Relaxed structures: F-43m TiCoSb(110) on I-42d CuGaSe2(101)

3 cells of TiCoSb(110) on 2 of CuGaSe2(101), with [001] along [010]; the film is strained by −0.1% and −4.2% in the plane and +1.4% along its normal. The learned potential PET-MAD placed the film on the substrate, for up to three pairs of terminations. DFT then relaxed up to 6 Å on each side of the interface, with the rest of the substrate held and the rest of the film rigid, and the same atoms of each slab alone.

The strained slab of F-43m TiCoSb(110) alone (33 Co, 33 Sb and 33 Ti atoms), relaxed in r2SCAN+rVV10:
99
Lattice="5.5943 0 0 0 12.3769 0 0 0 34.56" pbc="T T F"
Sb 4.581 2.178 6.56
Sb 4.581 6.303 6.56
Sb 4.581 10.429 6.56
Co 0.495 0.115 6.993
Ti 1.83 2.178 6.996
Co 0.495 4.241 6.993
Ti 1.83 6.303 6.996
Co 0.495 8.367 6.993
Ti 1.83 10.429 6.996
Ti 4.822 0.115 8.838
Ti 4.822 4.241 8.838
Ti 4.822 8.367 8.838
Co 3.355 2.178 8.887
Co 3.355 6.303 8.887
Co 3.355 10.429 8.887
Sb 2.012 0.115 8.965
Sb 2.012 4.241 8.965
Sb 2.012 8.366 8.964
Co 0.597 0.115 11.015
Ti 1.979 2.178 11.015
Sb 4.771 2.178 10.983
Co 0.597 4.241 11.015
Ti 1.979 6.303 11.015
Sb 4.771 6.304 10.983
Co 0.597 8.366 11.015
Ti 1.979 10.429 11.015
Sb 4.771 10.429 10.983
Sb 1.984 0.114 13.094
Ti 4.785 0.116 13.096
Co 3.396 2.178 13.096
Sb 1.984 4.24 13.094
Ti 4.785 4.241 13.096
Co 3.396 6.303 13.096
Sb 1.984 8.366 13.094
Ti 4.785 8.367 13.096
Co 3.396 10.429 13.096
Co 0.599 0.115 15.189
Ti 1.987 2.178 15.189
Sb 4.781 2.177 15.188
Co 0.599 4.24 15.189
Ti 1.987 6.304 15.189
Sb 4.781 6.303 15.188
Co 0.599 8.366 15.189
Ti 1.987 10.43 15.189
Sb 4.781 10.428 15.188
Sb 1.984 0.114 17.281
Ti 4.785 0.116 17.282
Co 3.396 2.178 17.282
Sb 1.984 4.24 17.281
Ti 4.785 4.241 17.282
Co 3.396 6.303 17.282
Sb 1.984 8.366 17.281
Ti 4.785 8.367 17.282
Co 3.396 10.429 17.282
Co 0.599 0.115 19.376
Ti 1.987 2.178 19.375
Sb 4.781 2.177 19.374
Co 0.599 4.24 19.376
Ti 1.987 6.304 19.375
Sb 4.781 6.303 19.374
Co 0.599 8.366 19.376
Ti 1.987 10.43 19.375
Sb 4.781 10.428 19.374
Sb 1.984 0.114 21.467
Ti 4.785 0.116 21.468
Co 3.396 2.178 21.469
Sb 1.984 4.24 21.467
Ti 4.785 4.241 21.468
Co 3.396 6.303 21.469
Sb 1.984 8.366 21.467
Ti 4.785 8.367 21.468
Co 3.396 10.429 21.469
Co 0.587 0.114 23.521
Ti 1.982 2.179 23.529
Co 0.587 4.24 23.521
Ti 1.982 6.304 23.529
Co 0.587 8.366 23.521
Ti 1.982 10.43 23.529
Sb 4.774 2.178 23.566
Sb 4.774 6.303 23.566
Sb 4.774 10.429 23.566
Sb 1.981 0.116 25.581
Co 3.348 2.179 25.626
Sb 1.981 4.242 25.581
Co 3.348 6.305 25.626
Sb 1.981 8.367 25.581
Co 3.348 10.43 25.626
Ti 4.784 0.116 25.707
Ti 4.784 4.242 25.707
Ti 4.784 8.368 25.707
Co 0.504 0.116 27.559
Ti 1.896 2.181 27.561
Co 0.504 4.242 27.559
Ti 1.896 6.307 27.561
Co 0.504 8.367 27.559
Ti 1.896 10.432 27.561
Sb 4.655 2.177 27.907
Sb 4.655 6.303 27.907
Sb 4.655 10.428 27.907

The interface (33 Co, 20 Cu, 20 Ga, 33 Sb, 40 Se and 33 Ti atoms), relaxed in r2SCAN+rVV10:
179
Lattice="5.5943 0 0 0 12.3769 0 0 0 60.48" pbc="T T F"
Se 4.212 5.305 6.883
Se 1.415 11.493 6.883
Se 1.314 2.914 7.894
Se 4.111 9.103 7.894
Ga 2.404 0.838 8.071
Ga 5.201 7.027 8.071
Ga 2.785 4.657 8.668
Ga 5.582 10.845 8.668
Se 4.281 0.423 9.447
Se 1.484 6.612 9.447
Cu 0.112 2.336 9.887
Cu 2.91 8.524 9.887
Se 4.198 4.105 10.585
Se 1.401 10.294 10.585
Cu 5.562 5.978 11.2
Cu 2.765 12.167 11.2
Se 1.393 1.666 11.819
Se 4.191 7.855 11.819
Ga 2.797 3.527 12.46
Ga 0 9.715 12.46
Se 1.377 5.39 13.083
Se 4.174 11.579 13.083
Ga 0 1.065 13.707
Ga 2.797 7.253 13.707
Se 4.196 2.938 14.35
Se 1.399 9.126 14.35
Cu 0 4.791 14.955
Cu 2.797 10.98 14.955
Se 1.42 0.466 15.579
Se 4.217 6.654 15.579
Cu 2.797 2.329 16.202
Cu 0 8.518 16.202
Se 1.399 4.183 16.807
Se 4.196 10.371 16.807
Ga 2.797 6.055 17.45
Ga 0 12.244 17.45
Se 4.174 1.73 18.074
Se 1.377 7.919 18.074
Ga 0 3.593 18.697
Ga 2.797 9.782 18.697
Se 4.196 5.466 19.341
Se 1.399 11.655 19.341
Cu 2.797 1.131 19.945
Cu 0 7.32 19.945
Se 1.42 2.994 20.569
Se 4.217 9.183 20.569
Cu 2.797 4.858 21.192
Cu 0 11.046 21.192
Se 4.196 0.523 21.797
Se 1.399 6.711 21.797
Ga 0 2.396 22.44
Ga 2.797 8.584 22.44
Se 4.174 4.259 23.064
Se 1.377 10.447 23.064
Ga 0 6.122 23.688
Ga 2.797 12.31 23.688
Se 1.399 1.806 24.331
Se 4.196 7.995 24.331
Cu 2.797 3.66 24.935
Cu 0 9.848 24.935
Se 1.42 5.523 25.559
Se 4.217 11.711 25.559
Cu 5.545 1.205 26.144
Cu 2.839 7.375 26.241
Se 4.194 3.083 26.763
Se 1.405 9.206 26.797
Ga 2.82 11.08 27.411
Ga 5.588 4.97 27.452
Se 1.249 0.503 28.015
Se 4.223 6.793 28.156
Ga 2.532 2.485 28.414
Ga 0.209 8.586 28.864
Se 4.324 10.579 29.239
Se 1.329 4.333 29.409
Cu 3.293 5.932 30.242
Cu 0.578 11.978 30.188
Se 3.74 1.667 30.313
Se 1.899 7.973 30.602
Cu 4.906 3.721 30.782
Cu 2.893 11.669 30.934
Sb 4.878 5.76 32.365
Ti 2.357 1.503 32.471
Sb 4.985 9.864 32.522
Ti 2.091 5.761 32.596
Ti 2.231 9.76 32.565
Co 1.044 11.863 32.569
Sb 5.28 1.501 32.677
Co 0.847 3.679 32.662
Co 0.809 7.727 32.654
Co 3.724 1.54 34.566
Sb 2.336 3.607 34.626
Ti 5.136 3.705 34.571
Co 3.646 5.705 34.593
Ti 5.041 7.751 34.623
Sb 2.242 7.766 34.68
Co 3.667 9.801 34.704
Ti 5.102 11.801 34.661
Sb 2.312 11.864 34.669
Ti 2.286 1.559 36.727
Sb 5.075 1.57 36.709
Co 0.904 3.625 36.71
Ti 2.266 5.682 36.723
Sb 5.055 5.684 36.715
Co 0.89 11.88 36.737
Co 0.878 7.734 36.758
Ti 2.279 9.806 36.753
Sb 5.078 9.797 36.754
Co 3.688 1.557 38.825
Sb 2.276 3.619 38.824
Ti 5.077 3.621 38.825
Co 3.688 5.683 38.825
Sb 2.276 7.745 38.824
Ti 5.077 7.746 38.825
Co 3.688 9.808 38.825
Sb 2.276 11.871 38.824
Ti 5.077 11.872 38.825
Ti 2.28 1.558 40.918
Sb 5.073 1.556 40.917
Co 0.891 3.62 40.918
Ti 2.28 5.683 40.918
Sb 5.073 5.682 40.917
Co 0.891 7.745 40.918
Ti 2.28 9.809 40.918
Sb 5.073 9.808 40.917
Co 0.891 11.871 40.918
Co 3.688 1.557 43.012
Sb 2.276 3.619 43.01
Ti 5.077 3.621 43.011
Co 3.688 5.683 43.012
Sb 2.276 7.745 43.01
Ti 5.077 7.746 43.011
Co 3.688 9.808 43.012
Sb 2.276 11.871 43.01
Ti 5.077 11.872 43.011
Ti 2.28 1.558 45.104
Sb 5.073 1.556 45.103
Co 0.891 3.62 45.105
Ti 2.28 5.683 45.104
Sb 5.073 5.682 45.103
Co 0.891 7.745 45.105
Ti 2.28 9.809 45.104
Sb 5.073 9.808 45.103
Co 0.891 11.871 45.105
Co 3.688 1.557 47.198
Sb 2.276 3.619 47.196
Ti 5.077 3.621 47.198
Co 3.688 5.683 47.198
Sb 2.276 7.745 47.196
Ti 5.077 7.746 47.198
Co 3.688 9.808 47.198
Sb 2.276 11.871 47.196
Ti 5.077 11.872 47.198
Ti 2.274 1.558 49.258
Sb 5.066 1.557 49.295
Co 0.879 3.619 49.25
Ti 2.274 5.684 49.258
Sb 5.066 5.683 49.295
Co 0.879 7.745 49.25
Ti 2.274 9.809 49.258
Sb 5.066 9.809 49.295
Co 0.879 11.871 49.25
Sb 2.273 3.621 51.311
Sb 2.273 7.747 51.311
Sb 2.273 11.872 51.311
Co 3.64 1.558 51.355
Ti 5.076 3.621 51.436
Co 3.64 5.684 51.355
Ti 5.076 7.747 51.436
Co 3.64 9.81 51.355
Ti 5.076 11.873 51.436
Ti 2.188 1.561 53.29
Co 0.797 3.621 53.288
Ti 2.188 5.686 53.29
Co 0.797 7.746 53.288
Ti 2.188 9.812 53.29
Co 0.797 11.872 53.288
Sb 4.947 1.557 53.637
Sb 4.947 5.682 53.637
Sb 4.947 9.808 53.637
